Relaxed point defects in NaAlI4 (Pnma)

Each is one defect in a periodic cell, named by the atoms that it adds and removes. Nearby atoms may have rearranged, and its site needn't be the most stable one. Unless it was free, the lattice is the bulk crystal's, which may come from another functional.

Te in place of one I atom (Al8I31Na8Te, charge -1), relaxed in r2SCAN+rVV10:
48
Lattice="0 8.0628 -8.0142 0 8.0628 8.0142 14.7127 0 0" pbc="T T T"
I 4.317 8.061 -6.227
I 11.667 8.063 -5.939
Al 5.832 10.086 -5.555
I 0.496 10.086 -4.973
I 8.157 6.044 -4.867
Na 9.314 10.077 -4.383
Na 5.458 7.134 -3.462
I 14.123 6.018 -3.101
Te 6.498 10.081 -3.131
Al 8.884 6.039 -2.423
I 2.963 4.041 -2.136
I 2.843 8.113 -2.055
I 2.846 12.052 -2.035
I 10.37 4.006 -1.943
I 10.367 8.063 -1.91
I 10.354 12.09 -1.912
Al 1.455 6.011 -1.601
Al 1.455 14.156 -1.602
I 13.899 2.022 -0.873
I 6.866 5.997 -0.908
I 6.86 14.169 -0.91
I 13.978 10.077 -0.848
Na 12.455 6.018 -0.421
Na 12.456 14.139 -0.427
Na 2.237 2.014 0.327
Na 2.39 10.072 0.521
I 7.83 2.015 0.841
I 0.696 6.014 0.843
I 0.695 14.173 0.841
I 7.924 10.066 0.914
Al 13.153 2.019 1.571
Al 13.237 10.084 1.58
I 4.315 4.044 1.777
I 4.439 8.034 1.943
I 4.441 12.124 1.943
I 11.667 4.038 2.075
I 11.754 8.056 2.085
I 11.738 12.104 2.07
Al 5.888 10.078 2.433
I 8.156 6.063 3.145
I 0.546 10.1 3.096
Na 9.587 10.078 3.571
Na 5.451 4.964 4.542
I 14.126 6.06 4.909
I 6.661 10.076 4.866
Al 8.879 6.057 5.59
I 2.963 8.058 5.864
I 10.376 8.083 6.072

Te in place of one I atom (Al8I31Na8Te, charge +1), loosely relaxed in r2SCAN+rVV10:
48
Lattice="0 8.0628 -8.0142 0 8.0628 8.0142 14.7127 0 0" pbc="T T T"
I 11.83 8.042 -6.025
I 4.474 8.086 -5.848
I 8.326 6.072 -5.213
Al 5.9 10.086 -5.094
I 0.522 10.108 -4.861
Na 9.925 10.003 -4.401
Na 4.783 5.738 -3.837
I 14.141 5.858 -2.994
Al 8.939 6.264 -2.785
Te 6.611 10.061 -2.488
I 2.771 8.09 -2.108
I 2.773 12.084 -2.112
I 10.587 12.077 -2.113
I 10.578 8.049 -2.017
I 3.053 4.032 -1.922
I 6.657 13.035 -1.794
I 9.703 4.116 -1.687
I 6.662 7.057 -1.724
Al 1.451 6.003 -1.486
Al 1.438 14.157 -1.47
I 14.086 2.018 -0.88
I 13.895 10.079 -0.766
Na 12.524 6.033 -0.335
Na 12.493 14.065 -0.327
Na 2.169 10.123 0.38
Na 2.298 2.062 0.595
I 0.782 6.017 0.969
I 0.761 14.097 0.978
I 8.152 10.106 1.057
I 7.905 2.061 1.363
Al 13.31 2.019 1.529
I 4.481 8.09 1.622
I 4.508 12.125 1.611
Al 13.263 10.089 1.707
I 11.782 4.029 1.962
I 4.486 4.044 2.188
I 11.797 8.063 2.244
I 11.751 12.089 2.218
Al 5.931 10.101 2.269
I 8.334 6.128 2.765
I 0.646 10.107 3.122
Na 9.657 10.023 3.804
Na 4.759 6.41 4.187
I 6.411 10.092 4.766
I 14.131 6.232 5.034
Al 8.937 5.808 5.18
I 3.035 8.075 6.128
I 9.652 7.917 6.386

Te in place of one I atom (Al8I31Na8Te, atomic moments summing to 0.5 μB), relaxed in r2SCAN+rVV10:
48
Lattice="0 8.0628 -8.0142 0 8.0628 8.0142 14.7127 0 0" pbc="T T T"
I 4.401 8.065 -6.07
I 11.755 8.053 -5.936
Al 5.873 10.098 -5.448
I 8.142 6.165 -4.943
I 0.506 10.127 -4.89
Na 9.511 10.006 -4.419
Na 5.063 6.021 -3.669
I 14.165 5.945 -3.056
Te 6.588 10.06 -2.966
Al 8.867 6.164 -2.498
I 2.905 8.077 -2.136
I 2.901 12.099 -2.12
I 3.037 4.03 -2.047
I 10.498 12.049 -2.019
I 10.151 4.038 -1.89
I 10.482 8.066 -1.945
Al 1.495 6.023 -1.567
Al 1.483 14.148 -1.558
I 6.781 6.422 -1.07
I 6.765 13.633 -1.142
I 13.99 2.013 -0.85
I 13.949 10.074 -0.835
Na 12.484 5.99 -0.386
Na 12.474 14.142 -0.376
Na 2.231 10.105 0.36
Na 2.27 2.053 0.502
I 7.838 2.04 0.946
I 0.774 6.044 0.881
I 0.773 14.123 0.892
I 7.993 10.085 0.974
Al 13.22 2.026 1.58
Al 13.234 10.087 1.616
I 4.395 8.078 1.817
I 4.417 12.119 1.864
I 11.704 4.034 2.031
I 4.407 4.078 1.969
I 11.731 12.102 2.115
I 11.771 8.05 2.15
Al 5.891 10.085 2.378
I 8.162 6.013 3.044
I 0.585 10.104 3.077
Na 9.622 10.019 3.649
Na 5.063 6.178 4.308
I 6.561 10.047 4.84
I 14.149 6.148 4.97
Al 8.875 5.895 5.487
I 3.011 8.085 5.96
I 10.118 8.013 6.205
